Relaxed crystal structures

Mg3Ni2Si2 (Pbcm), relaxed in r2SCAN:
{"group": "Pbcm", "cell": {"a": 5.117, "b": 7.093, "c": 11.951}, "sites": [["Mg", "4d", 0.1365, 0.2335, 0.25], ["Mg", "8e", 0.3671, 0.6129, 0.6011], ["Ni", "8e", 0.1372, 0.5293, 0.0882], ["Si", "4c", 0.1183, 0.25, 0], ["Si", "4d", 0.3512, 0.5843, 0.25]]}

Mg3Ni2Si2 (Immm), relaxed in r2SCAN:
{"group": "Immm", "cell": {"a": 3.973, "b": 3.244, "c": 16.857}, "sites": [["Mg", "2a", 0, 0, 0], ["Mg", "4j", 0.5, 0, 0.194], ["Ni", "4i", 0, 0, 0.4278], ["Si", "4j", 0.5, 0, 0.3637]]}

Ba2Mg3Si4 (C2/m), relaxed in r2SCAN:
{"group": "C2/m", "cell": {"a": 12.319, "b": 4.447, "c": 9.967, "beta": 124.87}, "sites": [["Ba", "4i", 0.6863, 0, 0.2756], ["Mg", "4i", 0.3462, 0, 0.1326], ["Mg", "2d", 0, 0.5, 0.5], ["Si", "4i", 0.9235, 0, 0.0397], ["Si", "4i", 1.0001, 0, 0.3254]]}

Mg3Cu2Si2 (Pbcm), relaxed in r2SCAN:
{"group": "Pbcm", "cell": {"a": 5.153, "b": 7.219, "c": 12.254}, "sites": [["Mg", "4d", 0.1485, 0.2448, 0.25], ["Mg", "8e", 0.3746, 0.6078, 0.6059], ["Cu", "8e", 0.1168, 0.5413, 0.088], ["Si", "4c", 0.179, 0.25, 0], ["Si", "4d", 0.3447, 0.6032, 0.25]]}
